Relaxed structures: Fm-3m CeO2(111) on P-6c2 BaTiSi3O9(0001)

6 cells of CeO2(111) on 2 of BaTiSi3O9(0001), with [1-21] along [11-20]; the film is strained by −0.2% and −0.2% in the plane and +0.4% along its normal. The learned potential PET-MAD placed the film on the substrate, for up to three pairs of terminations. DFT then relaxed up to 6 Å on each side of the interface, with the rest of the substrate held and the rest of the film rigid, and the same atoms of each slab alone.

The interface (8 Ba, 36 Ce, 144 O, 24 Si and 8 Ti atoms), relaxed in r2SCAN+rVV10:
220
Lattice="6.6303 0 0 0 11.4841 0 0 0 51.2" pbc="T T F"
O 3.287 9.592 6.746
O 6.511 2.586 6.843
O 5.566 5.208 7.029
Ti 6.35 3.944 7.949
Ba 0.018 0.508 8.009
Ba 3.499 5.801 8.034
Ti 3.304 9.646 8.389
O 0.952 5.213 9.001
O 4.8 3.751 9.1
O 4.162 8.155 9.141
O 1.562 9.628 9.095
O 4.174 11.181 9.061
O 0.729 2.524 9.303
Si 0.567 5.941 10.377
O 5.629 6.492 10.41
Si 3.819 0.321 10.53
O 2.272 0.823 10.535
O 1.503 7.313 10.454
Si 4.982 7.986 10.538
Si 1.152 8.904 10.495
Si 1.607 2.352 10.604
Si 4.476 3.18 10.559
O 6.168 9.096 10.608
O 4.835 1.585 10.675
O 2.867 3.378 10.745
O 0.883 5.139 11.744
O 5.099 3.976 11.797
O 4.054 8.08 11.837
O 1.754 9.635 11.789
O 4.175 10.841 11.759
O 0.744 2.346 11.959
Ba 0 0 12.936
Ti 0 3.828 12.936
Ba 3.315 5.742 12.936
Ti 3.315 9.57 12.936
O 5.883 2.409 14.041
O 1.603 3.89 14.041
O 5.775 5.185 14.041
O 2.568 8.151 14.041
O 4.918 9.633 14.041
O 2.46 10.927 14.041
Si 2.817 0.252 15.383
O 4.362 0.796 15.383
O 1.823 1.566 15.383
Si 5.003 2.313 15.383
Si 2.125 3.176 15.383
O 3.76 3.38 15.383
Si 6.132 5.994 15.383
O 1.047 6.538 15.383
O 5.138 7.308 15.383
Si 1.688 8.056 15.383
Si 5.44 8.918 15.383
O 0.445 9.122 15.383
O 5.883 2.409 16.725
O 1.603 3.89 16.725
O 5.775 5.185 16.725
O 2.568 8.151 16.725
O 4.918 9.633 16.725
O 2.46 10.927 16.725
Ba 0 0 17.829
Ti 0 3.828 17.829
Ba 3.315 5.742 17.829
Ti 3.315 9.57 17.829
O 0.747 2.409 18.933
O 5.028 3.89 18.933
O 0.855 5.185 18.933
O 4.062 8.151 18.933
O 1.713 9.633 18.933
O 4.171 10.927 18.933
Si 3.813 0.252 20.275
O 2.268 0.796 20.275
O 4.807 1.566 20.275
Si 1.627 2.313 20.275
Si 4.505 3.176 20.275
O 2.871 3.38 20.275
Si 0.498 5.994 20.275
O 5.583 6.538 20.275
O 1.492 7.308 20.275
Si 4.942 8.056 20.275
Si 1.19 8.918 20.275
O 6.186 9.122 20.275
O 0.722 2.391 21.594
O 5.019 3.874 21.635
O 0.794 5.184 21.647
O 4.075 8.175 21.621
O 1.732 9.612 21.618
O 4.205 10.936 21.595
Ti 6.623 3.757 22.731
Ti 3.352 9.631 22.693
Ba 0.034 11.48 22.674
Ba 3.327 5.753 22.803
O 2.45 11.023 23.73
O 5.868 2.273 23.809
O 1.649 3.736 23.757
O 4.95 9.836 23.82
O 2.772 8.3 23.92
O 5.763 4.863 24.074
O 5.235 7.301 24.418
O 1.145 6.514 24.561
Si 6.232 6.112 24.941
Si 5.428 8.837 24.971
Si 1.709 7.984 25.054
O 0.446 9.038 25.126
Si 2.8 0.167 25.161
Si 5.013 2.236 25.168
Si 2.097 3.11 25.16
O 3.734 3.277 25.223
O 4.354 0.719 25.255
O 1.789 1.484 25.309
O 4.827 8.986 26.449
O 2.614 10.681 26.42
O 5.795 2.518 26.545
O 1.453 3.786 26.461
O 6.14 6.195 26.561
O 2.226 7.838 26.565
O 6.601 11.192 27.425
O 3.386 5.418 27.507
O 3.283 1.585 27.695
Ce 1.088 1.582 28.005
Ce 4.36 7.235 27.979
Ce 1.084 9.385 27.982
Ce 4.456 11.19 27.978
Ce 4.339 3.457 28.131
Ce 1.221 5.433 28.056
O 5.582 9.056 28.819
O 5.635 1.673 28.927
O 2.029 3.517 28.932
O 5.696 5.212 28.857
O 2.156 7.4 28.916
O 2.291 10.923 28.89
O 4.43 7.208 30.3
O 4.503 11.114 30.29
O 1.175 1.474 30.362
O 4.359 3.466 30.394
O 1.158 5.431 30.441
O 1.073 9.24 30.423
Ce 5.558 1.519 31.192
Ce 2.211 3.456 31.215
Ce 5.547 5.369 31.18
Ce 2.223 7.293 31.193
Ce 5.561 9.184 31.16
Ce 2.236 11.099 31.191
O 0.012 3.441 31.95
O 3.36 9.196 31.945
O 3.352 1.515 31.98
O 3.349 5.374 31.998
O 6.619 7.289 31.973
O 0.007 11.119 31.989
O 5.547 1.537 33.544
O 2.232 3.451 33.544
O 5.547 5.365 33.544
O 2.232 7.279 33.544
O 5.547 9.194 33.544
O 2.232 11.108 33.544
Ce 3.337 1.537 34.33
Ce 0.022 3.451 34.33
Ce 3.337 5.365 34.33
Ce 0.022 7.279 34.33
Ce 3.337 9.194 34.33
Ce 0.022 11.108 34.33
O 1.127 1.537 35.115
O 4.442 3.451 35.115
O 1.127 5.365 35.115
O 4.442 7.279 35.115
O 1.127 9.194 35.115
O 4.442 11.108 35.115
O 3.337 1.537 36.687
O 0.022 3.451 36.687
O 3.337 5.365 36.687
O 0.022 7.279 36.687
O 3.337 9.194 36.687
O 0.022 11.108 36.687
Ce 1.127 1.537 37.472
Ce 4.442 3.451 37.472
Ce 1.127 5.365 37.472
Ce 4.442 7.279 37.472
Ce 1.127 9.194 37.472
Ce 4.442 11.108 37.472
O 5.547 1.537 38.258
O 2.232 3.451 38.258
O 5.547 5.365 38.258
O 2.232 7.279 38.258
O 5.547 9.194 38.258
O 2.232 11.108 38.258
O 1.128 1.537 39.821
O 4.443 3.45 39.821
O 1.128 5.364 39.821
O 4.443 7.279 39.821
O 1.128 9.193 39.821
O 4.443 11.107 39.821
Ce 5.551 1.54 40.599
Ce 2.236 3.454 40.599
Ce 5.551 5.367 40.599
Ce 2.236 7.282 40.599
Ce 5.551 9.196 40.599
Ce 2.236 11.11 40.599
O 3.339 1.537 41.397
O 0.024 3.451 41.397
O 3.339 5.365 41.397
O 0.024 7.279 41.397
O 3.339 9.193 41.397
O 0.024 11.107 41.397
O 5.548 1.537 42.921
O 2.233 3.451 42.921
O 5.548 5.365 42.921
O 2.233 7.279 42.921
O 5.548 9.193 42.921
O 2.233 11.107 42.921
Ce 3.339 1.537 43.722
Ce 0.024 3.451 43.722
Ce 3.339 5.365 43.722
Ce 0.024 7.279 43.722
Ce 3.339 9.193 43.722
Ce 0.024 11.107 43.722
O 1.129 1.539 44.479
O 4.444 3.453 44.479
O 1.129 5.367 44.479
O 4.444 7.281 44.479
O 1.129 9.195 44.479
O 4.444 11.109 44.479

The strained slab of Fm-3m CeO2(111) alone (36 Ce and 72 O atoms), relaxed in r2SCAN+rVV10:
108
Lattice="6.6303 0 0 0 11.4841 0 0 0 30.24" pbc="T T F"
O 3.358 1.542 6.531
O 0.043 3.456 6.531
O 3.358 5.37 6.531
O 0.043 7.284 6.531
O 3.358 9.198 6.531
O 0.043 11.112 6.531
Ce 1.149 1.542 7.296
Ce 4.464 3.456 7.296
Ce 1.149 5.37 7.296
Ce 4.464 7.284 7.296
Ce 1.149 9.198 7.296
Ce 4.464 11.112 7.296
O 5.569 1.542 8.086
O 2.253 3.456 8.086
O 5.569 5.37 8.086
O 2.253 7.284 8.086
O 5.569 9.198 8.086
O 2.253 11.112 8.086
O 1.149 1.542 9.61
O 4.464 3.456 9.61
O 1.149 5.37 9.61
O 4.464 7.284 9.61
O 1.149 9.198 9.61
O 4.464 11.113 9.61
Ce 5.569 1.542 10.41
Ce 2.254 3.456 10.41
Ce 5.569 5.37 10.41
Ce 2.254 7.284 10.41
Ce 5.569 9.198 10.41
Ce 2.254 11.113 10.41
O 3.359 1.542 11.195
O 0.044 3.456 11.195
O 3.359 5.37 11.195
O 0.044 7.284 11.195
O 3.359 9.198 11.195
O 0.044 11.113 11.195
O 5.57 1.543 12.762
O 2.255 3.457 12.762
O 5.57 5.371 12.762
O 2.255 7.285 12.762
O 5.57 9.199 12.762
O 2.255 11.113 12.762
Ce 3.36 1.543 13.548
Ce 0.045 3.457 13.548
Ce 3.36 5.371 13.548
Ce 0.045 7.285 13.548
Ce 3.36 9.199 13.548
Ce 0.045 11.113 13.548
O 1.15 1.543 14.334
O 4.465 3.457 14.334
O 1.15 5.371 14.334
O 4.465 7.285 14.334
O 1.15 9.199 14.334
O 4.465 11.113 14.334
O 3.36 1.543 15.905
O 0.045 3.457 15.905
O 3.36 5.371 15.905
O 0.045 7.285 15.905
O 3.36 9.199 15.905
O 0.045 11.113 15.905
Ce 1.15 1.543 16.691
Ce 4.465 3.457 16.691
Ce 1.15 5.371 16.691
Ce 4.465 7.285 16.691
Ce 1.15 9.199 16.691
Ce 4.465 11.113 16.691
O 5.57 1.543 17.477
O 2.255 3.457 17.477
O 5.57 5.371 17.477
O 2.255 7.285 17.477
O 5.57 9.199 17.477
O 2.255 11.113 17.477
O 1.151 1.542 19.04
O 4.466 3.456 19.04
O 1.151 5.37 19.04
O 4.466 7.284 19.04
O 1.151 9.198 19.04
O 4.466 11.112 19.04
Ce 5.574 1.545 19.817
Ce 2.259 3.459 19.817
Ce 5.574 5.373 19.817
Ce 2.259 7.287 19.817
Ce 5.574 9.201 19.817
Ce 2.259 11.115 19.817
O 3.362 1.542 20.616
O 0.047 3.456 20.616
O 3.362 5.37 20.616
O 0.047 7.284 20.616
O 3.362 9.198 20.616
O 0.047 11.112 20.616
O 5.571 1.542 22.14
O 2.256 3.456 22.14
O 5.571 5.37 22.14
O 2.256 7.284 22.14
O 5.571 9.198 22.14
O 2.256 11.113 22.14
Ce 3.362 1.542 22.941
Ce 0.047 3.456 22.941
Ce 3.362 5.37 22.941
Ce 0.047 7.284 22.941
Ce 3.362 9.198 22.941
Ce 0.047 11.112 22.941
O 1.152 1.544 23.698
O 4.467 3.458 23.698
O 1.152 5.372 23.698
O 4.467 7.286 23.698
O 1.152 9.2 23.698
O 4.467 11.114 23.698

The interface (8 Ba, 36 Ce, 144 O, 24 Si and 8 Ti atoms), relaxed in r2SCAN+rVV10:
220
Lattice="6.6303 0 0 0 11.4841 0 0 0 50.4" pbc="T T F"
O 3.554 8.343 6.536
O 0.814 4.383 6.604
O 2.045 10.373 6.571
O 0.05 8.93 6.791
O 5.469 6.7 6.942
O 4.035 0.844 6.957
O 1.56 1.617 7.027
O 3.432 3.437 7.074
Si 5.13 8.36 7.126
Si 1.844 8.667 7.067
O 1.502 6.851 7.192
Si 2.491 0.216 7.337
Si 1.742 3.242 7.348
Si 0.216 5.853 7.32
Si 4.442 2.274 7.526
O 5.651 2.464 8.467
O 4.833 9.119 8.599
O 6.265 5.265 8.729
O 2.113 8.742 8.688
O 1.713 3.599 8.902
O 2.567 11.393 8.908
Ba 3.454 5.965 9.337
Ba 0.005 11.218 9.723
Ti 3.322 9.61 9.789
Ti 0.069 3.872 9.939
O 0.674 2.356 10.942
O 5.024 3.901 10.875
O 4.02 8.14 10.91
O 4.236 10.914 10.916
O 0.936 5.13 10.971
O 1.758 9.71 10.988
Si 3.813 0.252 12.248
O 2.268 0.796 12.248
O 4.807 1.566 12.248
Si 1.627 2.313 12.248
Si 4.505 3.176 12.248
O 2.871 3.38 12.248
Si 0.498 5.994 12.248
O 5.583 6.538 12.248
O 1.492 7.308 12.248
Si 4.942 8.056 12.248
Si 1.19 8.918 12.248
O 6.186 9.122 12.248
O 0.747 2.409 13.59
O 5.028 3.89 13.59
O 0.855 5.185 13.59
O 4.062 8.151 13.59
O 1.713 9.633 13.59
O 4.171 10.927 13.59
Ba 0 0 14.694
Ti 0 3.828 14.694
Ba 3.315 5.742 14.694
Ti 3.315 9.57 14.694
O 5.883 2.409 15.798
O 1.603 3.89 15.798
O 5.775 5.185 15.798
O 2.568 8.151 15.798
O 4.918 9.633 15.798
O 2.46 10.927 15.798
Si 2.817 0.252 17.14
O 4.362 0.796 17.14
O 1.823 1.566 17.14
Si 5.003 2.313 17.14
Si 2.125 3.176 17.14
O 3.76 3.38 17.14
Si 6.132 5.994 17.14
O 1.047 6.538 17.14
O 5.138 7.308 17.14
Si 1.688 8.056 17.14
Si 5.44 8.918 17.14
O 0.445 9.122 17.14
O 5.883 2.409 18.482
O 1.603 3.89 18.482
O 5.775 5.185 18.482
O 2.568 8.151 18.482
O 4.918 9.633 18.482
O 2.46 10.927 18.482
Ba 0 0 19.586
Ti 0 3.828 19.586
Ba 3.315 5.742 19.586
Ti 3.315 9.57 19.586
O 0.732 2.422 20.682
O 5.042 3.854 20.666
O 0.867 5.206 20.668
O 1.741 9.668 20.733
O 4.169 10.897 20.697
O 4 8.164 20.755
Si 3.741 0.198 22.039
O 2.222 0.791 21.957
O 4.786 1.492 22.039
Si 1.642 2.341 22.006
Si 4.539 3.123 22.008
O 2.908 3.371 21.959
Si 0.497 5.994 22.022
O 5.586 6.555 21.964
O 1.481 7.333 22.049
Si 4.974 8.072 22.023
Si 1.177 8.937 22.044
O 6.183 9.168 21.957
O 5.067 3.799 23.342
O 0.829 5.188 23.349
O 0.835 2.444 23.37
O 1.608 9.646 23.441
O 4 10.884 23.409
O 4.268 8.163 23.476
Ba 6.444 0.21 24.074
Ba 3.323 5.593 24.222
Ti 3.171 9.297 24.49
Ti 0.012 3.861 24.594
O 2.434 7.873 25.324
O 5.694 5.141 25.547
O 5.97 2.351 25.555
O 1.59 3.983 25.633
O 3.661 10.067 26.111
O 0.167 11.336 26.668
O 3.376 1.792 26.885
O 3.379 5.764 26.918
O 0.007 7.773 26.869
Ce 5.572 1.795 27.526
Ce 2.443 3.792 27.541
Ce 5.543 5.887 27.527
Ce 2.198 7.566 27.493
Ce 2.313 0.056 27.572
Ce 5.69 9.582 27.583
O 1.112 1.979 28.284
O 4.706 3.799 28.266
O 1.086 5.629 28.276
O 4.383 7.853 28.281
O 1.367 9.591 28.308
O 4.525 11.377 28.372
O 2.301 0.061 29.871
O 5.601 1.87 29.938
O 2.381 3.819 29.883
O 5.562 5.819 29.899
O 2.255 7.591 29.895
O 5.709 9.553 29.887
Ce 4.534 0.008 30.7
Ce 1.204 1.92 30.671
Ce 4.532 3.83 30.668
Ce 1.194 5.743 30.661
Ce 4.502 7.659 30.677
Ce 1.218 9.557 30.679
O 0.106 3.839 31.428
O 3.419 9.571 31.434
O 3.411 1.914 31.478
O 3.407 5.741 31.473
O 0.097 7.657 31.478
O 0.117 11.476 31.471
O 4.524 0.001 33.026
O 1.209 1.915 33.026
O 4.524 3.829 33.026
O 1.209 5.743 33.026
O 4.524 7.657 33.026
O 1.209 9.571 33.026
Ce 0.104 0.001 33.812
Ce 3.419 1.915 33.812
Ce 0.104 3.829 33.812
Ce 3.419 5.743 33.812
Ce 0.104 7.657 33.812
Ce 3.419 9.571 33.812
O 2.314 0.001 34.597
O 5.629 1.915 34.597
O 2.314 3.829 34.597
O 5.629 5.743 34.597
O 2.314 7.657 34.597
O 5.629 9.571 34.597
O 0.104 0.001 36.169
O 3.419 1.915 36.169
O 0.104 3.829 36.169
O 3.419 5.743 36.169
O 0.104 7.657 36.169
O 3.419 9.571 36.169
Ce 2.314 0.001 36.955
Ce 5.629 1.915 36.955
Ce 2.314 3.829 36.955
Ce 5.629 5.743 36.955
Ce 2.314 7.657 36.955
Ce 5.629 9.571 36.955
O 4.524 0.001 37.74
O 1.209 1.915 37.74
O 4.524 3.829 37.74
O 1.209 5.743 37.74
O 4.524 7.657 37.74
O 1.209 9.571 37.74
O 2.313 0 39.303
O 5.628 1.914 39.303
O 2.313 3.828 39.303
O 5.628 5.742 39.303
O 2.313 7.656 39.303
O 5.628 9.57 39.303
Ce 4.52 0.003 40.081
Ce 1.205 1.917 40.081
Ce 4.52 3.831 40.081
Ce 1.205 5.745 40.081
Ce 4.52 7.659 40.081
Ce 1.205 9.573 40.081
O 0.102 0 40.879
O 3.417 1.914 40.879
O 0.102 3.828 40.879
O 3.417 5.742 40.879
O 0.102 7.656 40.879
O 3.417 9.57 40.879
O 4.523 0.001 42.403
O 1.208 1.915 42.403
O 4.523 3.829 42.403
O 1.208 5.743 42.403
O 4.523 7.657 42.403
O 1.208 9.571 42.403
Ce 0.102 0 43.204
Ce 3.417 1.914 43.204
Ce 0.102 3.828 43.204
Ce 3.417 5.742 43.204
Ce 0.102 7.656 43.204
Ce 3.417 9.57 43.204
O 2.312 0.002 43.961
O 5.627 1.916 43.961
O 2.312 3.83 43.961
O 5.627 5.744 43.961
O 2.312 7.658 43.961
O 5.627 9.572 43.961
